Relaxed crystal structures

BaGeO2 (Pbcm), relaxed in r2SCAN:
{"group": "Pbcm", "cell": {"a": 7.116, "b": 7.469, "c": 5.645}, "sites": [["Ba", "4d", 0.1551, 0.0831, 0.25], ["Ge", "4d", 0.3396, 0.6305, 0.25], ["O", "4c", 0.7957, 0.25, 0], ["O", "4d", 0.1859, 0.4339, 0.25]]}

BaGeO2 (P-1), relaxed in r2SCAN:
{"group": "P-1", "cell": {"a": 7.646, "b": 5.82, "c": 33.037, "alpha": 86.56, "beta": 90.92, "gamma": 90.79}, "sites": [["Ba", "2i", 0.3447, 0.7478, 0.0251], ["Ba", "2i", 0.0021, 0.2078, 0.0625], ["Ge", "2i", 0.781, 0.7334, 0.0257], ["O", "2i", 0.0094, 0.756, 0.0246], ["O", "2i", 0.3158, 0.2779, 0.0235], ["O", "2i", 0.7169, 0.4852, 0.0542], ["O", "2i", 0.6861, 0.9761, 0.0453], ["Ba", "2i", 0.1671, 0.1666, 0.1844], ["Ba", "2i", 0.5134, 0.6303, 0.2227], ["Ge", "2i", 0.7324, 0.1484, 0.1858], ["O", "2i", 0.5042, 0.1535, 0.1844], ["O", "2i", 0.1969, 0.6966, 0.1834], ["O", "2i", 0.8204, 0.3944, 0.2074], ["O", "2i", 0.8063, -0.0986, 0.2135], ["Ba", "2i", 0.8533, 0.6704, 0.1358], ["Ba", "2i", 0.5048, 0.212, 0.0975], ["Ge", "2i", 0.2892, 0.6859, 0.1344], ["O", "2i", 0.5173, 0.6609, 0.1363], ["O", "2i", 0.8254, 0.1486, 0.1368], ["O", "2i", 0.1916, 0.4409, 0.1146], ["O", "2i", 0.2219, 0.9304, 0.1053], ["Ba", "2i", 0.3876, 0.6158, 0.3538], ["Ba", "2i", 0.0153, 0.106, 0.3777], ["Ge", "2i", 0.8144, 0.6086, 0.3483], ["O", "2i", 0.0411, 0.5811, 0.3489], ["O", "2i", 0.3269, 0.1704, 0.3407], ["O", "2i", 0.7245, 0.3841, 0.3824], ["O", "2i", 0.7302, 0.8703, 0.3602], ["Ba", "2i", 0.6721, 0.1028, 0.2913], ["Ba", "2i", 0.0232, 0.6283, 0.2585], ["Ge", "2i", 0.2396, 0.1107, 0.2929], ["O", "2i", 0.0107, 0.0748, 0.2951], ["O", "2i", 0.7148, 0.5505, 0.3011], ["O", "2i", 0.2913, 0.3308, 0.2565], ["O", "2i", 0.3414, -0.1465, 0.28], ["Ge", "2i", 0.9789, 0.6334, 0.4688], ["Ge", "2i", 0.7502, 0.949, 0.4825], ["Ge", "2i", 0.5191, 0.6366, 0.47], ["Ge", "2i", 0.2551, 0.8595, 0.45], ["Ge", "2i", 0.7359, 0.3777, 0.4396]]}

BaGeO2 (R-3m), relaxed in r2SCAN:
{"group": "R-3m", "cell": {"a": 10.708, "c": 15.514}, "sites": [["Ba", "9d", 0.5, 0, 0.5], ["Ba", "9e", 0.5, 0, 0], ["Ge", "18h", 0.1245, 0.8755, 0.0347], ["O", "18h", 0.1182, 0.8818, 0.6692], ["O", "18h", 0.1212, 0.8788, 0.1485]]}

BaGeO2 (P1), relaxed in r2SCAN:
{"group": "P1", "cell": {"a": 7.69, "b": 6.036, "c": 31.955, "alpha": 85.25, "beta": 93.98, "gamma": 90.02}, "sites": [["Ba", "1a", 0.346, 0.739, 0.0277], ["Ba", "1a", 0.0179, 0.185, 0.0667], ["Ge", "1a", 0.7872, 0.7227, 0.0297], ["O", "1a", 0.012, 0.756, 0.0262], ["O", "1a", 0.3241, 0.2839, 0.0269], ["O", "1a", 0.7451, 0.4818, 0.0622], ["O", "1a", 0.6962, 0.9605, 0.0488], ["Ba", "1a", 0.2079, 0.133, 0.1886], ["Ba", "1a", 0.556, 0.5791, 0.2292], ["Ge", "1a", 0.7695, 0.1107, 0.195], ["O", "1a", 0.5431, 0.1374, 0.1877], ["O", "1a", 0.2259, 0.6795, 0.1886], ["O", "1a", 0.8629, 0.3511, 0.2155], ["O", "1a", 0.8273, 0.8725, 0.2288], ["Ba", "1a", 0.8743, 0.6411, 0.141], ["Ba", "1a", 0.529, 0.1977, 0.1014], ["Ge", "1a", 0.3131, 0.6632, 0.1387], ["O", "1a", 0.5402, 0.627, 0.143], ["O", "1a", 0.8625, 0.0918, 0.1458], ["O", "1a", 0.2107, 0.429, 0.1186], ["O", "1a", 0.2561, 0.9083, 0.1074], ["Ba", "1a", 0.4736, 0.5239, 0.361], ["Ba", "1a", 0.1551, 0.0211, 0.39], ["Ge", "1a", 0.921, 0.5145, 0.3663], ["O", "1a", 0.1383, 0.5091, 0.3555], ["O", "1a", 0.4402, 0.1038, 0.3446], ["O", "1a", 0.8664, 0.2696, 0.3979], ["O", "1a", 0.8598, 0.7488, 0.3932], ["Ba", "1a", 0.755, 0.0252, 0.3082], ["Ba", "1a", 0.0767, 0.5887, 0.2666], ["Ge", "1a", 0.3138, 0.0554, 0.2981], ["O", "1a", 0.0911, 0.011, 0.3067], ["O", "1a", 0.7844, 0.5262, 0.3194], ["O", "1a", 0.3317, 0.2868, 0.2619], ["O", "1a", 0.405, 0.8084, 0.2829], ["Ba", "1a", 0.6533, 0.2528, 0.976], ["Ba", "1a", 0.9807, 0.8053, 0.9379], ["Ge", "1a", 0.2142, 0.2697, 0.9764], ["O", "1a", 0.9882, 0.2377, 0.9787], ["O", "1a", 0.6744, 0.7018, 0.9797], ["O", "1a", 0.2598, 0.5164, 0.9462], ["O", "1a", 0.3064, 0.0351, 0.9566], ["Ba", "1a", 0.7848, 0.8714, 0.8114], ["Ba", "1a", 0.4195, 0.3949, 0.7743], ["Ge", "1a", 0.2217, 0.875, 0.8148], ["O", "1a", 0.4492, 0.8579, 0.8161], ["O", "1a", 0.7508, 0.3253, 0.8139], ["O", "1a", 0.1263, 0.642, 0.7918], ["O", "1a", 0.1451, 0.125, 0.7873], ["Ba", "1a", 0.117, 0.3477, 0.8652], ["Ba", "1a", 0.4734, 0.793, 0.9039], ["Ge", "1a", 0.677, 0.3354, 0.8653], ["O", "1a", 0.4504, 0.3665, 0.8645], ["O", "1a", 0.1409, 0.8731, 0.8653], ["O", "1a", 0.784, 0.5668, 0.8852], ["O", "1a", 0.7462, 0.0896, 0.8953], ["Ba", "1a", 0.5203, 0.4261, 0.6504], ["Ba", "1a", 0.8665, 0.9024, 0.601], ["Ge", "1a", 0.0676, 0.4035, 0.6479], ["O", "1a", 0.8629, 0.5121, 0.6557], ["O", "1a", 0.6272, 0.964, 0.6479], ["O", "1a", 0.1503, 0.5432, 0.6013], ["O", "1a", 0.0866, 0.1201, 0.6428], ["Ba", "1a", 0.2129, 0.9104, 0.7102], ["Ba", "1a", 0.8996, 0.4057, 0.741], ["Ge", "1a", 0.6636, 0.9233, 0.7028], ["O", "1a", 0.8755, 0.941, 0.7269], ["O", "1a", 0.2051, 0.4687, 0.692], ["O", "1a", 0.5812, 0.6621, 0.7212], ["O", "1a", 0.541, 0.141, 0.7211], ["Ge", "1a", 0.8843, 0.2931, 0.4589], ["Ge", "1a", 0.8731, 0.6963, 0.4557], ["Ge", "1a", 0.3879, 0.2855, 0.4577], ["Ge", "1a", 0.3855, 0.6936, 0.4555], ["Ge", "1a", 0.6463, 0.1731, 0.5003], ["Ge", "1a", 0.6376, 0.7636, 0.5003], ["Ge", "1a", 0.1579, 0.1798, 0.5029], ["Ge", "1a", 0.1474, 0.7742, 0.4982], ["Ge", "1a", 0.7259, 0.443, 0.5531], ["Ge", "1a", 0.0538, 0.4706, 0.5482]]}

BaGeO2 (P-1), relaxed in r2SCAN:
{"group": "P-1", "cell": {"a": 7.616, "b": 5.951, "c": 32.739, "alpha": 84.47, "beta": 90.51, "gamma": 89.11}, "sites": [["Ba", "2i", 0.3443, 0.7413, 0.0254], ["Ba", "2i", 0.0016, 0.1884, 0.063], ["Ge", "2i", 0.781, 0.7261, 0.0261], ["O", "2i", 0.0092, 0.7516, 0.0236], ["O", "2i", 0.318, 0.2816, 0.0232], ["O", "2i", 0.7213, 0.4803, 0.0563], ["O", "2i", 0.685, 0.9654, 0.0453], ["Ba", "2i", 0.1631, 0.1244, 0.1848], ["Ba", "2i", 0.5056, 0.5709, 0.2241], ["Ge", "2i", 0.7273, 0.1018, 0.1868], ["O", "2i", 0.4988, 0.1225, 0.1837], ["O", "2i", 0.1878, 0.6661, 0.1839], ["O", "2i", 0.8174, 0.3366, 0.2081], ["O", "2i", 0.7885, 0.8495, 0.2162], ["Ba", "2i", 0.8461, 0.6362, 0.1365], ["Ba", "2i", 0.5033, 0.1947, 0.0974], ["Ge", "2i", 0.2839, 0.6554, 0.1347], ["O", "2i", 0.512, 0.6172, 0.1381], ["O", "2i", 0.8255, 0.1004, 0.1378], ["O", "2i", 0.1841, 0.4224, 0.1151], ["O", "2i", 0.229, 0.9047, 0.1041], ["Ba", "2i", 0.3783, 0.5228, 0.3552], ["Ba", "2i", -0.0005, 0.0216, 0.3784], ["Ge", "2i", 0.8065, 0.531, 0.3509], ["O", "2i", 0.035, 0.5048, 0.3505], ["O", "2i", 0.3179, 0.0936, 0.3415], ["O", "2i", 0.7262, 0.3093, 0.3872], ["O", "2i", 0.7199, 0.7894, 0.3615], ["Ba", "2i", 0.6615, 0.0355, 0.2924], ["Ba", "2i", 0.0143, 0.5707, 0.2598], ["Ge", "2i", 0.2309, 0.0415, 0.2936], ["O", "2i", 0.0021, 0.0059, 0.2958], ["O", "2i", 0.7057, 0.4723, 0.3041], ["O", "2i", 0.2822, 0.2673, 0.2574], ["O", "2i", 0.3343, 0.789, 0.2806], ["Ge", "2i", 0.0311, 0.6978, 0.4999], ["Ge", "2i", 0.7261, 0.8967, 0.4875], ["Ge", "2i", 0.5316, 0.599, 0.4675], ["Ge", "2i", 0.2677, 0.8644, 0.4523], ["Ge", "2i", 0.7272, 0.2795, 0.4459]]}

BaGeO2 (P-1), relaxed in r2SCAN:
{"group": "P-1", "cell": {"a": 7.634, "b": 5.798, "c": 33.379, "alpha": 92.38, "beta": 90.89, "gamma": 90.16}, "sites": [["Ba", "2i", 0.346, 0.7614, 0.0247], ["Ba", "2i", 0.0017, 0.2448, 0.0619], ["Ge", "2i", 0.7813, 0.7483, 0.0253], ["O", "2i", 0.01, 0.7668, 0.0247], ["O", "2i", 0.3148, 0.2861, 0.0235], ["O", "2i", 0.7129, 0.5149, 0.0526], ["O", "2i", 0.6871, 1.0033, 0.0452], ["Ba", "2i", 0.1667, 0.2749, 0.1831], ["Ba", "2i", 0.5127, 0.7666, 0.2203], ["Ge", "2i", 0.7324, 0.257, 0.184], ["O", "2i", 0.5038, 0.2546, 0.1827], ["O", "2i", 0.1965, 0.8031, 0.1817], ["O", "2i", 0.8169, 0.5153, 0.2062], ["O", "2i", 0.8094, 0.024, 0.2111], ["Ba", "2i", 0.8537, 0.7498, 0.135], ["Ba", "2i", 0.5041, 0.268, 0.0966], ["Ge", "2i", 0.2886, 0.7633, 0.1332], ["O", "2i", 0.5171, 0.7362, 0.135], ["O", "2i", 0.8256, 0.2327, 0.1356], ["O", "2i", 0.19, 0.5078, 0.1137], ["O", "2i", 0.2214, 0.9928, 0.1045], ["Ba", "2i", 0.389, 0.83, 0.3516], ["Ba", "2i", 0.0175, 0.3384, 0.3724], ["Ge", "2i", 0.8151, 0.8276, 0.3469], ["O", "2i", 0.0426, 0.7985, 0.346], ["O", "2i", 0.3277, 0.372, 0.3371], ["O", "2i", 0.7287, 0.6418, 0.3838], ["O", "2i", 0.7322, 0.1024, 0.3557], ["Ba", "2i", 0.6722, 0.2796, 0.2869], ["Ba", "2i", 0.0232, 0.7787, 0.2571], ["Ge", "2i", 0.2423, 0.2848, 0.2896], ["O", "2i", 0.0125, 0.2594, 0.2901], ["O", "2i", 0.7153, 0.7281, 0.301], ["O", "2i", 0.299, 0.4823, 0.2538], ["O", "2i", 0.3414, 1.0158, 0.2775], ["Ge", "2i", 0.9766, 0.3668, 0.4708], ["Ge", "2i", 0.744, 0.0605, 0.4834], ["Ge", "2i", 0.5162, 0.374, 0.4688], ["Ge", "2i", 0.2507, 0.1325, 0.4494], ["Ge", "2i", 0.7411, 0.65, 0.4407]]}

Ba3Ge4O6 (P-1), relaxed in r2SCAN:
{"group": "P-1", "cell": {"a": 7.669, "b": 5.713, "c": 22.709, "alpha": 83.81, "beta": 91.22, "gamma": 91.16}, "sites": [["Ba", "2i", 0.1556, 0.2441, 0.034], ["Ba", "2i", 0.5001, 0.6944, 0.0913], ["Ge", "2i", 0.7209, 0.2221, 0.0388], ["O", "2i", 0.4933, 0.2329, 0.0347], ["O", "2i", 0.184, 0.7653, 0.0324], ["O", "2i", 0.8084, 0.4661, 0.0706], ["O", "2i", 0.7923, 0.9673, 0.0812], ["Ba", "2i", 0.3818, 0.6495, 0.2874], ["Ba", "2i", 0.01, 0.1287, 0.3202], ["Ge", "2i", 0.807, 0.6398, 0.2782], ["O", "2i", 0.0335, 0.6176, 0.2798], ["O", "2i", 0.3204, 0.2056, 0.2644], ["O", "2i", 0.7192, 0.4036, 0.3289], ["O", "2i", 0.7207, 0.9014, 0.2952], ["Ba", "2i", 0.6636, 0.1448, 0.1929], ["Ba", "2i", 0.0123, 0.6781, 0.1462], ["Ge", "2i", 0.2305, 0.1541, 0.1951], ["O", "2i", 0.0018, 0.1219, 0.1994], ["O", "2i", 0.7088, 0.593, 0.209], ["O", "2i", 0.2794, 0.3809, 0.1397], ["O", "2i", 0.3306, 0.8941, 0.1775], ["Ge", "2i", 0.9783, 0.6415, 0.4541], ["Ge", "2i", 0.7494, 0.9542, 0.4739], ["Ge", "2i", 0.518, 0.6431, 0.4556], ["Ge", "2i", 0.2554, 0.8779, 0.4269], ["Ge", "2i", 0.734, 0.3884, 0.4121]]}

BaGeO2 (Cmcm), relaxed in HSE06:
{"group": "Cmcm", "cell": {"a": 6.136, "b": 12.539, "c": 4.182}, "sites": [["Ba", "4c", 0, 0.172, 0.25], ["Ge", "4c", 0, 0.4453, 0.25], ["O", "8g", 0.2301, 0.3589, 0.25]]}

BaGeO2 (P-1), relaxed in HSE06:
{"group": "P-1", "cell": {"a": 7.637, "b": 5.847, "c": 33.226, "alpha": 86.74, "beta": 90.68, "gamma": 90.73}, "sites": [["Ba", "2i", 0.342, 0.753, 0.0248], ["Ba", "2i", 0.0075, 0.2048, 0.0621], ["Ge", "2i", 0.7829, 0.7315, 0.0269], ["O", "2i", 0.0099, 0.7614, 0.0227], ["O", "2i", 0.3195, 0.2972, 0.0209], ["O", "2i", 0.7333, 0.494, 0.0592], ["O", "2i", 0.6874, 0.9785, 0.0446], ["Ba", "2i", 0.1659, 0.1668, 0.1823], ["Ba", "2i", 0.5038, 0.6195, 0.2219], ["Ge", "2i", 0.7272, 0.1419, 0.1864], ["O", "2i", 0.5003, 0.1591, 0.1819], ["O", "2i", 0.19, 0.7067, 0.1809], ["O", "2i", 0.8159, 0.3902, 0.2067], ["O", "2i", 0.7866, -0.0996, 0.2168], ["Ba", "2i", 0.8482, 0.6625, 0.1366], ["Ba", "2i", 0.5106, 0.2144, 0.0974], ["Ge", "2i", 0.2889, 0.686, 0.1331], ["O", "2i", 0.5154, 0.6542, 0.1377], ["O", "2i", 0.8274, 0.1277, 0.1386], ["O", "2i", 0.1921, 0.4404, 0.1139], ["O", "2i", 0.2351, 0.9257, 0.1018], ["Ba", "2i", 0.3851, 0.605, 0.3525], ["Ba", "2i", 0.0168, 0.0981, 0.377], ["Ge", "2i", 0.8157, 0.5963, 0.3491], ["O", "2i", 0.0419, 0.5664, 0.3487], ["O", "2i", 0.3286, 0.1733, 0.3376], ["O", "2i", 0.7292, 0.3767, 0.3839], ["O", "2i", 0.7338, 0.8588, 0.3604], ["Ba", "2i", 0.6715, 0.0899, 0.293], ["Ba", "2i", 0.0139, 0.6254, 0.258], ["Ge", "2i", 0.2355, 0.1034, 0.2913], ["O", "2i", 0.0091, 0.0553, 0.2964], ["O", "2i", 0.7149, 0.5339, 0.3027], ["O", "2i", 0.2727, 0.3206, 0.2539], ["O", "2i", 0.3403, -0.1521, 0.2792], ["Ge", "2i", 0.9798, 0.633, 0.4692], ["Ge", "2i", 0.7508, 0.9497, 0.4833], ["Ge", "2i", 0.5204, 0.6359, 0.4702], ["Ge", "2i", 0.2557, 0.8569, 0.4496], ["Ge", "2i", 0.7388, 0.375, 0.4406]]}
